Relaxed structures: amorphous Hf74Ta14Al12 oxide

A learned potential made each cell by melting and quenching, and DFT then relaxed it at 0 K.

A cell of the glass, with its volume free (Al4Hf25O66Ta4), relaxed in r2SCAN+rVV10:
99
Lattice="10.7412 0 0 0 10.7412 0 0 0 10.7412" pbc="T T T"
O 5.431 5.135 0.031
O 2.952 6.626 0.215
O 1.609 3.3 0.293
O 10.244 8.13 0.297
O 7.587 10.128 0.538
O 10.053 0.42 0.637
O 8.863 5.748 0.842
Hf 1.73 5.205 0.913
Hf 6.662 6.37 0.934
Ta 3.563 8.395 0.963
Hf 6.066 0.621 1.225
Hf 0.914 1.636 1.319
O 4.658 2.314 1.323
Hf 8.662 3.55 1.473
O 1.595 10.465 1.682
O 4.791 9.697 1.865
O 7.848 1.817 2.107
Hf 9.647 7.287 2.144
O 3.223 4.661 2.194
O 4.906 7.087 2.153
Hf 8.906 0.056 2.252
O 10.391 3.092 2.255
O 0.519 5.949 2.34
O 7.596 7.678 2.298
O 7.174 4.811 2.371
O 2.387 8.152 2.361
Al 3.749 2.892 2.82
O 9.986 9.106 2.87
O 7.026 10.34 2.915
O 2.014 2.334 3.042
Hf 6.022 8.648 3.16
O 10.59 0.796 3.311
Hf 1.211 9.611 3.518
O 4.538 1.425 3.84
Hf 4.036 5.804 3.776
Al 0.381 2.416 3.906
O 4.8 3.953 3.973
O 9.308 6.405 3.964
Hf 7.576 5.522 4.265
O 6.03 6.791 4.3
Hf 0.541 5.826 4.46
O 1.071 7.755 4.491
O 3.002 9.727 4.545
O 10.323 3.858 4.653
O 2.375 5.253 4.685
Al 4.361 10.727 4.868
O 5.639 9.448 5.013
O 7.195 1.132 5.215
Hf 5.675 2.53 5.241
O 7.248 3.851 5.256
O 4.017 7.207 5.51
O 0.514 1.971 5.698
O 0.884 10.009 5.679
O 7.843 8.662 6.033
Hf 2.414 8.297 6.15
O 7.478 6.247 6.215
Hf 5.945 7.667 6.307
O 4.82 0.838 6.371
O 10.644 5.425 6.408
Ta 7.36 10.58 6.526
O 9.275 10.637 6.51
Ta 10.386 3.495 6.641
O 5.175 3.598 6.811
O 0.691 7.76 7.043
Ta 0.493 0.464 7.074
Hf 6.748 4.672 7.242
Hf 9.533 8.54 7.267
O 8.664 3.762 7.431
O 3.233 9.422 7.495
O 2.179 1.125 7.669
O 5.913 9.359 7.689
O 1.098 3.92 7.9
O 5.599 6.348 7.874
O 7.138 0.989 8.022
O 10.153 1.903 7.991
O 2.735 6.651 8.005
Hf 0.837 6.049 8.143
Hf 4.345 0.106 8.22
O 9.588 6.842 8.402
O 0.197 9.865 8.474
O 8.364 9.346 8.585
Hf 8.238 2.378 9.022
Hf 2.18 2.622 9.139
O 6.808 3.853 9.063
O 4.085 1.929 9.151
Hf 4.164 6.195 9.329
O 3.435 4.308 9.487
Hf 6.789 9.118 9.725
O 0.413 5.795 10.105
Al 9.451 6.725 10.137
O 5.273 10.512 10.084
O 1.466 1.002 10.168
O 7.663 7.293 10.178
Hf 5.193 3.203 10.269
O 2.553 9.151 10.321
O 5.193 7.772 10.418
O 9.334 3.143 10.457
Hf 0.66 9.831 10.473
O 6.797 1.974 10.563

A cell of the glass, with its volume free (Al3Hf24O65Ta5), relaxed in r2SCAN+rVV10:
97
Lattice="10.5887 0 0 0 10.5887 0 0 0 10.5887" pbc="T T T"
O 5.104 10.178 0.06
O 3.145 1.26 0.157
Hf 1.073 7.617 0.232
Hf 8.72 6.084 0.633
Hf 10.373 2.912 0.776
O 7.993 10.446 0.814
O 0.166 0.899 0.934
Hf 6.606 8.95 0.852
O 6.176 2.106 1.092
Hf 2.997 5 1.23
Hf 6.061 4.158 1.303
Ta 4.436 1.173 1.528
O 10.419 6.658 1.61
Al 3.32 8.581 1.593
O 1.159 3.982 1.745
O 4.018 3.168 1.837
O 2.557 6.942 1.853
O 5.028 8.041 1.865
O 8.834 2.897 2.035
O 1.281 8.874 1.974
O 7.341 5.705 2.051
Hf 7.755 1.25 2.325
O 4.813 5.383 2.374
O 3.521 10.15 2.427
O 6.01 0.079 2.464
O 7.362 8.429 2.713
Hf 0.572 10.546 2.8
O 9.209 10.462 3.145
O 1.3 1.855 3.28
O 2.643 5.008 3.342
Hf 5.984 6.803 3.26
O 6.369 3.556 3.463
Hf 1.097 6.927 3.454
O 4.26 1.568 3.646
Al 1.329 3.73 3.565
Hf 4.279 3.85 3.904
O 0.284 5.143 4.134
O 10.217 8.043 4.139
Hf 4.979 9.949 4.12
O 7.741 1.596 4.356
Hf 8.49 8.918 4.36
O 7.583 6.933 4.582
O 4.818 8 4.555
O 1.464 10.133 4.55
Hf 2.528 1.323 4.875
O 5.149 5.472 4.857
O 2.567 3.318 4.988
O 6.715 9.958 5.132
Ta 7.061 3.06 5.174
O 2.256 7.453 5.156
O 10.34 2.789 5.325
O 3.772 10.453 5.628
O 8.087 4.581 5.712
O 5.256 2.935 5.801
O 9.285 0.05 5.998
Hf 10.316 4.758 6.026
Hf 3.994 6.669 6.055
Ta 7.61 6.517 6.427
Hf 2.143 9.279 6.418
O 1.398 1.048 6.583
O 8.106 8.42 6.643
Ta 10.096 1.552 6.74
O 9.553 6.47 6.829
O 5.872 6.93 7.038
Hf 7.3 10.449 7.013
O 7.854 1.959 7.054
O 1.323 5.127 7.103
O 0.477 8.779 7.246
Al 4.603 3.435 7.411
O 3.562 8.085 7.437
O 4.184 5.16 7.534
O 9.839 3.565 7.734
O 3.36 2.402 7.893
O 5.61 10.114 7.971
O 7.64 5.589 8.18
Hf 9.592 8.152 8.243
O 2.76 10.184 8.335
O 6.05 3.559 8.374
O 0.051 1.04 8.58
O 8.4 9.871 8.6
Hf 8.039 3.525 8.807
Hf 5.673 5.724 8.922
Hf 2.136 1.429 8.968
Hf 0.734 4.872 8.967
Ta 4.308 9.198 9.053
O 10.329 6.664 9.436
O 5.379 7.674 9.603
O 1.253 3.117 9.785
O 10.552 9.074 9.943
O 8.708 2.096 10.007
Hf 9.46 0.179 10.06
O 9.636 4.469 10.239
O 2.016 5.823 10.195
O 7.179 4.754 10.337
O 2.912 8.598 10.445
O 4.638 4.898 10.507
O 7.938 7.714 10.485

A cell of the glass, with its volume free (Al5Hf24O68Ta5), relaxed in r2SCAN+rVV10:
102
Lattice="10.8917 0 0 0 10.8917 0 0 0 10.8917" pbc="T T T"
O 0.394 1.575 0.291
O 9.386 9.772 0.296
Hf 9.498 5.554 0.426
O 2.125 9.472 0.499
O 1.002 5.613 0.56
Ta 1.85 0.446 0.707
Hf 5.694 8.681 0.752
Hf 9.627 0.816 0.946
O 2.496 3.555 0.905
O 8.529 2.516 1.101
O 5.187 4.106 1.122
Hf 4.749 1.755 1.158
Hf 2.485 7.484 1.175
O 5.982 6.602 1.415
O 5.234 10.672 1.434
O 9.211 7.338 1.451
Al 10.275 8.809 1.59
O 0.219 10.502 1.978
O 10.519 4.141 2.06
O 4.039 8.434 2.055
Ta 1.522 4.478 2.244
O 2.558 1.05 2.307
O 0.815 7.863 2.256
O 8.115 5.179 2.389
O 6.701 8.88 2.519
O 2.719 5.936 2.565
Hf 6.035 4.988 2.847
Hf 8.848 3.322 2.904
O 9.369 1.182 3.026
O 6.834 3.078 3.207
O 4.747 1.431 3.283
Hf 8.1 7.517 3.265
O 9.694 8.993 3.347
Hf 4.997 9.96 3.397
O 2.324 3.457 3.725
Ta 10.505 10.743 4.042
O 4.558 4.789 4.075
O 0.877 5.501 4.09
O 6.6 6.457 4.193
O 9.547 6.568 4.317
Hf 0.451 7.61 4.293
Hf 2.947 1.574 4.392
O 0.756 1.375 4.527
O 6.42 10.796 4.532
O 3.354 10.499 4.59
Hf 6.151 1.942 4.716
O 9.304 3.481 4.895
Hf 2.863 5.251 4.868
O 0.99 9.498 4.853
O 2.437 7.277 5.094
O 4.81 8.581 5.156
O 7.649 8.56 5.162
O 9.375 10.633 5.449
Al 6.23 7.59 5.491
Hf 10.329 5.161 5.567
O 4.43 2.383 5.652
O 6.678 3.676 5.816
Al 7.643 10.269 5.809
Hf 2.91 9.051 5.984
Al 0.676 2.182 6.104
O 7.506 1.246 6.171
O 1.012 3.936 6.206
O 0.074 6.899 6.379
O 2.2 1.43 6.547
O 3.918 5.114 6.645
Hf 8.365 2.944 6.712
O 5.998 7.14 7.18
O 10.272 2.127 7.293
Hf 5.242 3.544 7.27
O 9.45 4.662 7.324
O 1.544 8.85 7.559
O 7.155 9.879 7.556
Al 4.555 6.291 7.793
O 3.84 10.203 7.771
O 3.711 7.77 8.016
O 4.692 2.059 8.334
O 7.121 3.281 8.271
Hf 2.931 1.301 8.431
Hf 0.115 7.39 8.355
O 9.83 8.974 8.385
Hf 0.043 3.77 8.45
Hf 5.565 8.906 8.454
O 1.148 5.438 8.668
O 1.922 3.015 9.019
O 4.787 4.906 8.956
Ta 2.541 9.149 9.238
Hf 8.512 10.046 9.254
O 1.672 10.865 9.387
O 9.771 6.579 9.734
O 8.794 1.068 9.801
O 5.87 7.233 9.808
O 1.527 7.69 9.914
O 9.788 3.806 10.036
Hf 7.788 2.84 10.134
O 4.267 9.154 10.121
O 6.79 9.5 10.082
Hf 2.372 4.781 10.155
O 7.478 4.91 10.618
O 3.395 1.231 10.669
Ta 5.661 5.556 10.717
O 6.183 1.959 10.792
O 3.633 6.174 10.868

A cell of the glass, with its volume free (Al4Hf25O66Ta4), relaxed in r2SCAN+rVV10:
99
Lattice="10.6033 0 0 0 10.6033 0 0 0 10.6033" pbc="T T T"
O 6.577 0.999 0.155
O 0.989 3.842 0.221
O 9.001 2.931 0.266
O 6.853 6.454 0.388
O 3.981 7.359 0.491
O 5.983 9.296 0.522
O 9.458 6.182 0.766
Ta 0.046 2.309 0.903
O 1.002 9.501 0.936
O 3.484 9.808 1.049
O 9.497 0.479 1.138
O 3.063 5.047 1.096
Hf 1.145 5.679 1.266
O 5.362 4.024 1.49
O 1.935 1.698 1.611
Hf 3.499 3.077 1.639
Hf 7.489 10.459 1.562
O 8.504 8.521 1.724
O 4.612 1.295 1.826
Al 2.112 10.589 2.011
O 7.878 4.746 2.128
Hf 4.775 8.335 2.122
Ta 7.993 6.695 2.238
O 7.552 1.629 2.529
O 0.904 7.355 2.511
O 10.44 2.733 2.757
O 6.275 7.166 2.797
Hf 10.269 8.943 2.794
Hf 6.583 3.369 3.05
O 5.991 9.905 3.082
O 0.619 0.083 3.227
O 1.148 4.996 3.193
O 3.259 3.479 3.521
O 8.599 10.099 3.534
O 3.102 10.477 3.535
Al 4.74 0.538 3.623
O 3.613 7.844 3.557
O 9.224 6.961 3.68
Hf 9.19 1.505 3.81
O 5.365 2.066 4.111
O 8.167 3.079 4.449
Hf 0.506 6.512 4.408
Hf 1.455 3.466 4.556
O 6.012 4.412 4.68
O 0.405 8.638 4.822
Hf 1.638 0.219 5.031
Hf 7.135 9.741 4.998
O 0.144 1.823 5.175
Al 3.457 7.925 5.246
O 2.696 1.844 5.263
O 0.067 4.779 5.403
Hf 4.396 3.315 5.47
O 5.284 10.419 5.463
O 7.218 7.973 5.647
O 8.434 0.577 5.749
O 2.755 4.521 5.749
O 2.034 6.952 5.781
Al 7.358 3.652 5.921
O 2.886 9.436 6.136
O 4.584 7.139 6.266
O 7.934 5.218 6.53
O 6.069 2.619 6.654
O 0.541 10.464 6.806
Hf 6.491 6.561 6.94
Ta 9.732 1.324 7.027
O 8.716 2.971 7.001
Hf 1.1 8.424 7.017
O 5.04 4.782 7.06
Hf 10.014 4.609 7.295
Hf 3.244 5.793 7.38
O 10.397 6.907 7.369
Hf 4.617 10.171 7.409
O 3.397 2.598 7.544
O 0.417 2.698 7.665
O 6.07 9.035 7.914
O 1.436 4.877 8.052
O 2.637 7.627 8.228
Hf 5.181 3.07 8.415
O 7.908 7.044 8.395
O 9.072 0.587 8.574
O 5.338 0.997 8.604
Hf 2.001 3.118 8.895
O 5.351 6.682 8.873
O 0.603 8.906 8.975
O 9.401 5.088 9.146
O 3.677 4.599 9.178
O 3.577 9.974 9.203
Hf 9.824 7.136 9.345
O 6.368 4.171 9.646
Hf 6.696 8.075 9.583
O 0.783 1.376 9.906
O 8.73 8.821 9.92
Hf 10.168 10.3 9.974
O 3.772 2.248 10.19
Hf 2.47 8.483 10.157
O 1.146 6.897 10.315
Ta 4.759 0.551 10.557
Hf 8.084 4.634 10.586
Hf 4.846 5.502 10.588

A cell of the glass, with its volume free (Al3Hf24O65Ta5), relaxed in r2SCAN+rVV10:
97
Lattice="10.5318 0 0 0 10.5318 0 0 0 10.5318" pbc="T T T"
Hf 5.401 0.15 0.197
Al 3.783 8.212 0.447
O 9.165 8.789 0.386
O 9.88 0.596 0.642
O 7.468 6.318 0.573
O 5.472 8.574 0.641
O 7.371 3.53 0.682
O 0.105 5.11 0.692
O 2.461 4.347 0.774
Hf 9.542 6.807 0.776
O 3.09 9.77 0.823
O 3.278 6.677 0.995
Al 0.842 3.394 1.311
Hf 4.089 3.212 1.425
O 2.29 2.026 1.634
O 9.661 2.96 1.746
O 0.628 7.329 2.05
Hf 6.706 7.608 1.98
Hf 8.957 10.015 2.066
O 4.719 0.959 2.21
Hf 2.015 5.788 2.32
Ta 2.634 0.26 2.38
O 7.908 1.222 2.433
O 6.928 9.569 2.442
O 5.758 3.541 2.592
O 8.689 7.622 2.608
Hf 7.883 3.275 2.673
O 0.79 10.469 2.67
O 3.718 4.785 2.959
O 1.107 4.127 3.092
O 5.454 6.744 3.179
O 3.413 9.325 3.619
Hf 6.271 0.624 3.667
O 7.463 4.978 3.758
Ta 5.418 4.969 3.897
Hf 10.428 7.699 3.945
O 9.399 9.622 4.035
O 2.409 1.275 4.147
O 1.941 6.783 4.224
O 9.885 5.708 4.307
O 7.11 2.312 4.45
Hf 0.438 0.463 4.759
O 1.17 9.136 4.925
O 10.186 2.42 4.954
O 4.598 3.519 5.041
Hf 0.53 4.2 5.08
O 4.915 1.119 5.2
Ta 2.937 8.254 5.162
O 6.7 10 5.249
O 7.24 7.378 5.522
Ta 3.24 2.133 5.637
Hf 8.348 5.688 5.742
O 2.295 3.761 5.805
O 6.1 5.178 5.826
O 4.369 7.114 5.807
O 9.671 7.645 5.888
O 9.544 0.236 6.19
Hf 6.229 3.019 6.234
Hf 8.261 9.093 6.208
O 8.164 3.723 6.299
O 3.673 9.628 6.471
O 1.754 1.186 6.565
Hf 9.083 2.029 6.942
O 10.212 5.416 6.871
O 1.927 7.934 6.926
Hf 5.455 0.004 6.963
Ta 5.896 6.9 7.024
O 7.071 1.329 7.12
O 4.286 1.917 7.393
O 0.229 3.134 7.502
O 6.405 8.734 7.46
Hf 0.13 7.316 7.733
O 7.493 6.022 7.766
O 9.226 8.897 8.018
O 6.069 3.565 8.243
Hf 2.701 9.27 8.333
Hf 1.662 2.16 8.463
O 5.097 6.042 8.556
O 9.414 1.168 8.724
O 2.998 3.668 8.74
O 1.535 5.843 8.724
Al 4.601 2.965 8.945
O 4.61 10.212 8.886
Hf 10.443 4.636 9.021
O 1.584 0.297 9.115
O 8.594 3.761 9.088
O 0.961 8.471 9.242
O 9.568 6.466 9.307
O 3.493 7.768 9.316
Hf 10.144 9.95 9.512
Hf 6.895 4.898 9.575
Hf 3.288 5.637 9.647
O 0.543 2.884 10.049
O 7.164 0.78 10.347
O 4.449 1.91 10.339
O 4.911 4.382 10.419
Hf 8.733 2.149 10.485

A cell of the glass, with its volume free (Al5Hf24O68Ta5), relaxed in r2SCAN+rVV10:
102
Lattice="10.8366 0 0 0 10.8366 0 0 0 10.8366" pbc="T T T"
O 8.289 9.942 0.037
O 7.141 7.572 0.182
Ta 3.233 5.12 0.489
O 0.355 0.032 0.58
Ta 4.111 10.813 0.648
Hf 0.545 2.2 0.725
O 8.087 5.067 0.697
Al 6.702 9.271 0.711
O 10.631 4.103 1.018
O 4.006 7.096 0.996
O 4.606 4.13 1.183
O 9.415 7.722 1.246
O 6.037 0.098 1.277
Hf 0.319 6.446 1.272
Hf 10.058 9.715 1.686
O 0.914 8.369 1.864
O 9.683 1.598 1.997
Hf 8.897 3.526 1.96
Hf 7.643 6.618 2.008
O 6.983 2.888 2.128
O 2.118 5.381 2.055
O 3.197 0.006 2.313
O 1.701 2.38 2.314
O 6.416 8.414 2.369
Al 4.856 7.464 2.461
Hf 6.923 1.012 2.819
O 5.787 6.006 2.781
O 8.352 10.191 2.766
Hf 5.347 3.937 3.093
O 0.008 5.883 3.147
O 8.263 5.006 3.186
O 5.11 1.854 3.34
O 0.268 10.467 3.343
Hf 1.958 9.23 3.351
Hf 1.328 4.19 3.532
O 3.988 8.49 3.602
O 10.181 3.45 3.674
O 8.654 7.378 3.7
Hf 3.19 1.66 3.842
O 3.39 3.766 3.81
Hf 10.308 1.413 4.099
Hf 7.541 8.917 4.175
O 6.15 10.544 4.267
O 8.213 1.575 4.426
Hf 9.481 5.631 4.635
O 1.325 2.174 4.743
O 1.477 7.982 4.717
O 6.339 4.13 4.764
O 2.828 10.556 4.865
O 0.703 5.004 5.371
Ta 4.532 9.403 5.373
O 6.092 8.197 5.513
O 8.373 9.878 5.653
O 3.626 1.778 5.914
Hf 7.175 0.73 5.95
O 10.571 0.688 5.971
O 7.971 6.196 5.996
O 9.299 4.074 6.189
Hf 7.159 4.301 6.446
O 3.48 8.432 6.423
Hf 1.812 1.059 6.509
O 10.316 8.123 6.63
O 6.333 2.391 6.738
Hf 1.423 7.95 6.696
O 5.391 10.623 6.662
Ta 0.207 4.3 7.13
Hf 9.757 9.99 7.18
O 5.751 5.5 7.271
O 1.397 2.908 7.419
Hf 6.839 7.362 7.368
O 1.137 9.989 7.377
O 8.286 0.757 7.558
Hf 4.87 1.44 7.818
O 0.836 6.016 7.773
O 8.16 8.777 8.197
O 2.934 0.846 8.279
O 5.318 7.913 8.456
O 4.155 3.225 8.577
O 2.242 7.92 8.639
O 9.99 3.982 8.684
Al 5.198 4.64 8.71
O 8.005 6.252 8.814
O 6.901 3.983 8.94
O 10.027 0.047 9.01
O 6.2 0.888 9.217
Al 0.815 6.956 9.321
Al 2.715 2.425 9.401
Hf 1.131 10.361 9.51
Hf 8.164 0.822 9.581
Ta 8.535 4.566 9.734
O 4.231 5.729 9.69
O 10.816 8.545 9.702
O 1.166 1.6 9.761
Hf 3.923 7.853 9.826
Hf 8.819 7.864 9.901
O 10.122 6.177 10.15
O 8.673 2.595 10.493
O 2.199 3.739 10.519
O 2.801 9.715 10.552
O 3.743 1.549 10.68
O 1.797 6.495 10.68
O 5.139 9.275 10.72
